Relaxed structures: Fd-3m MgAl2O4(100) on P-3m1 CaCd2Sb2(0001)

3 cells of MgAl2O4(100) on 5 of CaCd2Sb2(0001), with [001] along [1-100]; the film is strained by +0.2% and −3.5% in the plane and +1.9% along its normal. The learned potential PET-MAD placed the film on the substrate, for up to three pairs of terminations. DFT then relaxed up to 6 Å on each side of the interface, with the rest of the substrate held and the rest of the film rigid, and the same atoms of each slab alone.

The interface (54 Al, 15 Ca, 30 Cd, 27 Mg, 108 O and 30 Sb atoms), relaxed in r2SCAN+rVV10:
264
Lattice="0 8.0813 0 -11.6644 -4.0407 0 0 0 56" pbc="T T F"
Cd -9.334 -2.693 7.37
Cd -7.001 1.348 7.37
Cd -2.335 1.348 7.37
Cd -4.668 5.389 7.37
Cd -0.002 5.389 7.37
Sb -7.001 -1.343 7.913
Sb -9.334 2.697 7.913
Sb -4.668 2.697 7.913
Sb -0.002 2.697 7.913
Sb -2.335 6.738 7.913
Ca -9.331 0 9.878
Ca -4.665 0 9.878
Ca 0.001 0 9.878
Ca -6.998 4.041 9.878
Ca -2.332 4.041 9.878
Sb -9.331 -2.694 11.648
Sb -6.999 1.347 11.648
Sb -2.333 1.347 11.648
Sb -4.666 5.388 11.648
Sb 0 5.388 11.648
Cd -6.999 -1.347 12.663
Cd -9.331 2.694 12.663
Cd -4.666 2.694 12.663
Cd 0 2.694 12.663
Cd -2.333 6.734 12.663
Cd -9.331 -2.694 14.626
Cd -6.999 1.347 14.626
Cd -2.333 1.347 14.626
Cd -4.666 5.388 14.626
Cd 0 5.388 14.626
Sb -6.999 -1.347 15.641
Sb -9.331 2.694 15.641
Sb -4.666 2.694 15.641
Sb 0 2.694 15.641
Sb -2.333 6.734 15.641
Ca -9.331 0 17.434
Ca -4.666 0 17.434
Ca 0 0 17.434
Ca -6.999 4.041 17.434
Ca -2.333 4.041 17.434
Sb -9.331 -2.694 19.227
Sb -6.999 1.347 19.227
Sb -2.333 1.347 19.227
Sb -4.666 5.388 19.227
Sb 0 5.388 19.227
Cd -6.999 -1.347 20.242
Cd -9.331 2.694 20.242
Cd -4.666 2.694 20.242
Cd 0 2.694 20.242
Cd -2.333 6.734 20.242
Cd -9.331 -2.694 22.205
Cd -6.999 1.347 22.205
Cd -2.333 1.347 22.205
Cd -4.666 5.388 22.205
Cd 0 5.388 22.205
Sb -6.991 -1.353 23.236
Sb -11.657 -1.339 23.183
Sb -9.307 2.696 23.194
Sb -4.666 2.704 23.247
Sb -2.351 6.736 23.194
Ca -0.001 8.025 24.928
Ca -4.672 -0.034 25.038
Ca -9.336 0.056 25.003
Ca -2.249 4.145 25.004
Ca -6.989 4.036 25.065
Sb -2.334 1.411 26.413
Sb -9.396 -2.682 26.581
Sb -11.561 1.45 26.93
Sb -6.931 1.225 27.05
Sb -4.766 5.542 27.344
Cd -0.055 2.719 27.369
Cd -4.519 2.555 27.645
Cd -9.272 2.884 27.657
Cd -7.345 -1.483 27.882
Cd -1.938 7.108 27.927
O -0.075 2.797 29.539
O -2.111 0.571 29.618
Al -7.885 1.053 29.676
O -8.226 2.729 29.672
Al -3.885 4.764 29.704
O -8.561 -0.561 29.838
O -4.394 3.102 29.862
O -2.404 5.641 29.933
Al -1.203 1.819 30.322
Mg -10.635 -0.096 30.505
Mg -3.207 -0.427 30.733
Mg -7.045 3.815 30.665
O -2.129 2.992 31.508
Al -7.96 -1.041 31.61
O -6.086 -0.892 31.594
O -7.756 0.912 31.609
O -3.972 4.824 31.649
O -0.177 0.935 31.666
Al -4.057 2.884 31.663
Al -2.038 5.05 31.67
O -10.076 3.267 31.751
O -8.043 5.14 31.76
O -0.151 5.174 31.798
Al -9.951 -3.04 31.93
O -4.143 0.972 31.892
O -9.852 -1.17 31.973
Al -5.985 0.878 32.02
O -5.95 2.802 31.963
Al -0.155 7.096 31.96
O -1.986 6.957 32.057
Mg -8.926 2.053 32.721
Mg -5.054 6.01 32.76
Mg -1.187 2.053 32.956
O -7.968 -1.185 33.672
O -4.07 2.821 33.672
O -1.975 5.055 33.665
O -9.773 -2.935 33.77
O -5.886 1.065 33.822
Al -7.901 5.018 33.843
Al -0.116 4.993 33.836
O -0.214 6.884 33.806
Al -9.828 -1.022 33.852
Al -4.006 0.941 33.872
Al -5.961 2.989 33.852
Al -2.097 6.984 33.893
O -3.97 -0.975 33.99
O -2.155 0.83 34.024
O -9.901 0.87 33.967
O -7.851 3.113 33.97
O -0.043 3.116 34.01
O -6.038 4.883 33.973
Mg -6.977 -0.083 34.903
Mg -10.812 3.995 34.913
Mg -3.067 3.988 34.858
O -9.927 -0.941 35.785
O -3.946 0.847 35.786
O -6.038 3.1 35.785
O -7.835 4.887 35.786
O -0.058 4.887 35.786
O -2.15 7.141 35.785
Al -4.02 -1.058 35.916
Al -9.853 0.963 35.917
Al -2.077 0.963 35.917
Al -7.909 2.983 35.916
Al -0.132 2.983 35.916
Al -5.965 5.004 35.917
O -5.891 -1.173 36.048
O -7.982 1.08 36.049
O -0.206 1.08 36.049
O -9.779 2.868 36.048
O -2.002 2.868 36.048
O -4.094 5.12 36.049
Mg -8.882 -2.067 36.942
Mg -4.994 1.973 36.942
Mg -1.105 6.014 36.942
O -4.093 -1.172 37.84
O -9.781 1.078 37.84
O -2.004 1.078 37.84
O -7.982 2.869 37.84
O -0.205 2.869 37.84
O -5.893 5.119 37.84
Al -5.965 -1.057 37.97
Al -7.91 0.963 37.971
Al -0.134 0.963 37.971
Al -9.853 2.983 37.97
Al -2.077 2.983 37.97
Al -4.022 5.003 37.971
O -9.926 -3.193 38.101
O -7.837 -0.942 38.101
O -6.038 0.848 38.101
O -3.949 3.098 38.101
O -2.15 4.889 38.101
O -0.061 7.139 38.101
Mg -10.826 -0.047 38.999
Mg -3.05 -0.047 38.999
Mg -6.938 3.993 38.999
O -6.038 -0.941 39.891
O -7.835 0.847 39.893
O -0.058 0.847 39.893
O -9.927 3.1 39.891
O -2.15 3.1 39.891
O -3.946 4.887 39.893
Al -9.853 -3.078 40.024
Al -7.909 -1.058 40.023
Al -5.965 0.963 40.024
Al -4.02 2.983 40.023
Al -2.077 5.004 40.024
Al -0.132 7.024 40.023
O -9.779 -1.173 40.155
O -4.094 1.08 40.156
O -5.891 2.868 40.155
O -7.982 5.12 40.156
O -0.206 5.12 40.156
O -2.002 6.908 40.155
Mg -8.882 1.973 41.048
Mg -1.105 1.973 41.048
Mg -4.994 6.014 41.048
O -9.781 -2.963 41.947
O -7.982 -1.172 41.946
O -5.893 1.078 41.947
O -4.093 2.869 41.946
O -2.004 5.119 41.947
O -0.205 6.909 41.946
Al -9.853 -1.057 42.077
Al -4.022 0.963 42.078
Al -5.965 2.983 42.077
Al -7.91 5.003 42.078
Al -0.134 5.003 42.078
Al -2.077 7.024 42.077
O -3.949 -0.942 42.207
O -9.926 0.848 42.208
O -2.15 0.848 42.208
O -7.837 3.098 42.207
O -0.061 3.098 42.207
O -6.038 4.889 42.208
Mg -6.895 -0.091 43.096
Mg -10.784 3.95 43.096
Mg -3.007 3.95 43.096
O -9.921 -0.946 43.991
O -3.953 0.849 44.009
O -6.033 3.095 43.991
O -7.841 4.889 44.009
O -0.065 4.889 44.009
O -2.145 7.136 43.991
Al -4.021 -1.027 44.134
Al -9.838 0.96 44.116
Al -2.062 0.96 44.116
Al -7.909 3.013 44.134
Al -0.133 3.013 44.134
Al -5.95 5.001 44.116
O -7.91 1.12 44.193
O -0.134 1.12 44.193
O -4.022 5.16 44.193
O -5.862 -1.191 44.298
O -9.751 2.85 44.298
O -1.974 2.85 44.298
Mg -8.983 -2.158 45.179
Mg -5.095 1.883 45.179
Mg -1.206 5.924 45.179
Al -7.815 0.944 46.004
Al -0.038 0.944 46.004
O -9.696 0.985 45.964
O -1.92 0.985 45.964
O -5.808 5.026 45.964
Al -3.927 4.985 46.004
O -4.056 -1.229 46.24
O -7.944 2.812 46.24
O -0.168 2.812 46.24
Al -5.97 -1.192 46.334
O -7.931 -0.907 46.263
Al -9.858 2.848 46.334
Al -2.082 2.848 46.334
O -4.043 3.133 46.263
O -0.155 7.174 46.263
O -9.947 -3.357 46.394
O -6.059 0.683 46.394
O -2.171 4.724 46.394
Mg -10.643 0.063 47.434
Mg -2.866 0.063 47.434
Mg -6.755 4.104 47.434
Al -8.147 -1.331 48.005
Al -4.259 2.709 48.005
Al -0.371 6.75 48.005
O -6.592 -1.996 48.069
O -10.481 2.045 48.069
O -2.704 2.045 48.069
O -9.587 -0.891 48.658
O -5.699 3.149 48.658
O -1.81 7.19 48.658

The strained slab of Fd-3m MgAl2O4(100) alone (54 Al, 27 Mg and 108 O atoms), relaxed in r2SCAN+rVV10:
189
Lattice="0 8.0813 0 -11.6644 -4.0407 0 0 0 33.6" pbc="T T F"
O -7.788 2.615 7.135
O -0.012 2.615 7.135
O -3.9 6.655 7.135
O -8.772 -0.429 7.705
O -4.884 3.612 7.705
O -0.996 7.652 7.705
Al -8.156 1.146 7.76
Al -0.38 1.146 7.76
Al -4.268 5.187 7.76
Mg -10.763 -0.295 8.32
Mg -2.986 -0.295 8.32
Mg -6.875 3.745 8.32
Al -8.012 -1.046 9.424
O -6.178 -0.855 9.404
Al -4.124 2.995 9.424
O -10.066 3.186 9.404
O -2.29 3.186 9.403
Al -0.236 7.035 9.424
O -7.802 0.974 9.52
O -0.025 0.975 9.52
O -4.122 1.06 9.526
O -3.914 5.015 9.52
O -8.011 5.101 9.526
O -0.234 5.101 9.526
Al -9.859 -3.135 9.794
O -9.847 -1.229 9.819
Al -5.971 0.906 9.794
O -5.959 2.812 9.819
Al -2.083 4.947 9.794
O -2.071 6.852 9.819
Mg -8.969 2.108 10.596
Mg -1.192 2.108 10.596
Mg -5.08 6.149 10.596
O -7.968 -1.196 11.495
O -4.08 2.845 11.495
O -0.192 6.886 11.495
O -9.723 -2.996 11.603
O -5.835 1.045 11.603
O -1.947 5.086 11.603
Al -9.831 -1.044 11.665
Al -3.97 0.985 11.669
Al -5.943 2.997 11.665
Al -7.858 5.025 11.669
Al -0.082 5.025 11.669
Al -2.055 7.038 11.665
O -3.935 -0.92 11.799
O -9.892 0.871 11.778
O -2.116 0.871 11.778
O -7.823 3.121 11.799
O -0.047 3.121 11.799
O -6.004 4.912 11.778
Mg -6.96 -0.067 12.694
Mg -10.848 3.973 12.694
Mg -3.072 3.973 12.694
O -9.899 -0.919 13.588
O -3.919 0.869 13.589
O -6.011 3.122 13.588
O -7.807 4.909 13.589
O -0.031 4.909 13.589
O -2.123 7.163 13.588
Al -3.993 -1.036 13.72
Al -9.826 0.985 13.72
Al -2.049 0.985 13.72
Al -7.881 3.005 13.72
Al -0.105 3.005 13.72
Al -5.938 5.026 13.72
O -5.863 -1.151 13.852
O -7.955 1.101 13.852
O -0.178 1.102 13.852
O -9.751 2.89 13.852
O -1.975 2.889 13.852
O -4.067 5.142 13.852
Mg -8.854 -2.046 14.745
Mg -4.966 1.995 14.745
Mg -1.078 6.036 14.745
O -4.066 -1.15 15.643
O -9.753 1.1 15.643
O -1.977 1.1 15.643
O -7.954 2.89 15.643
O -0.178 2.89 15.643
O -5.865 5.141 15.643
Al -5.938 -1.036 15.773
Al -7.883 0.984 15.774
Al -0.106 0.984 15.774
Al -9.826 3.005 15.773
Al -2.05 3.005 15.773
Al -3.995 5.025 15.774
O -9.899 -3.171 15.904
O -7.81 -0.92 15.904
O -6.011 0.87 15.904
O -3.922 3.12 15.904
O -2.123 4.911 15.904
O -0.034 7.161 15.904
Mg -10.799 -0.026 16.802
Mg -3.022 -0.026 16.802
Mg -6.911 4.015 16.802
O -6.011 -0.919 17.694
O -7.807 0.869 17.696
O -0.031 0.868 17.696
O -9.899 3.122 17.694
O -2.123 3.122 17.694
O -3.919 4.909 17.696
Al -9.826 -3.056 17.827
Al -7.881 -1.036 17.826
Al -5.938 0.985 17.827
Al -3.993 3.005 17.826
Al -2.049 5.026 17.827
Al -0.105 7.045 17.826
O -9.751 -1.151 17.958
O -4.067 1.101 17.959
O -5.863 2.89 17.958
O -7.955 5.142 17.959
O -0.178 5.142 17.959
O -1.975 6.93 17.958
Mg -8.854 1.995 18.852
Mg -1.078 1.995 18.852
Mg -4.966 6.036 18.852
O -7.954 -1.15 19.749
O -4.066 2.89 19.749
O -0.178 6.931 19.749
O -9.753 -2.941 19.75
O -5.865 1.1 19.75
O -1.977 5.141 19.75
Al -9.826 -1.036 19.88
Al -3.995 0.984 19.881
Al -5.938 3.005 19.88
Al -7.883 5.025 19.881
Al -0.106 5.025 19.881
Al -2.05 7.046 19.88
O -3.922 -0.92 20.01
O -9.899 0.87 20.011
O -2.123 0.87 20.011
O -7.81 3.12 20.01
O -0.034 3.12 20.01
O -6.011 4.911 20.011
Mg -6.868 -0.069 20.899
Mg -10.756 3.972 20.899
Mg -2.98 3.971 20.899
O -9.894 -0.924 21.794
O -3.925 0.871 21.812
O -6.006 3.117 21.794
O -7.814 4.911 21.812
O -0.037 4.911 21.812
O -2.117 7.158 21.794
Al -3.993 -1.006 21.937
Al -9.811 0.982 21.919
Al -2.035 0.982 21.919
Al -7.881 3.035 21.937
Al -0.105 3.035 21.937
Al -5.923 5.022 21.919
O -7.883 1.142 21.996
O -0.107 1.142 21.996
O -3.995 5.182 21.996
O -5.835 -1.169 22.101
O -9.723 2.872 22.101
O -1.947 2.872 22.101
Mg -8.955 -2.136 22.983
Mg -5.067 1.905 22.983
Mg -1.179 5.945 22.983
O -9.669 1.007 23.767
Al -7.787 0.966 23.807
O -1.892 1.007 23.767
Al -0.011 0.966 23.807
O -5.78 5.047 23.767
Al -3.899 5.007 23.807
O -4.029 -1.207 24.043
O -7.917 2.834 24.043
O -0.14 2.834 24.043
Al -5.943 -1.171 24.137
O -7.904 -0.885 24.066
Al -9.831 2.87 24.137
Al -2.055 2.87 24.137
O -4.016 3.155 24.066
O -0.127 7.196 24.066
O -9.92 -3.336 24.198
O -6.032 0.705 24.198
O -2.144 4.746 24.198
Mg -10.615 0.085 25.237
Mg -2.839 0.085 25.237
Mg -6.727 4.126 25.237
Al -8.12 -1.31 25.808
Al -4.232 2.731 25.808
Al -0.344 6.772 25.808
O -6.565 -1.974 25.872
O -10.453 2.066 25.872
O -2.677 2.067 25.872
O -9.559 -0.87 26.461
O -5.671 3.171 26.461
O -1.783 7.212 26.461
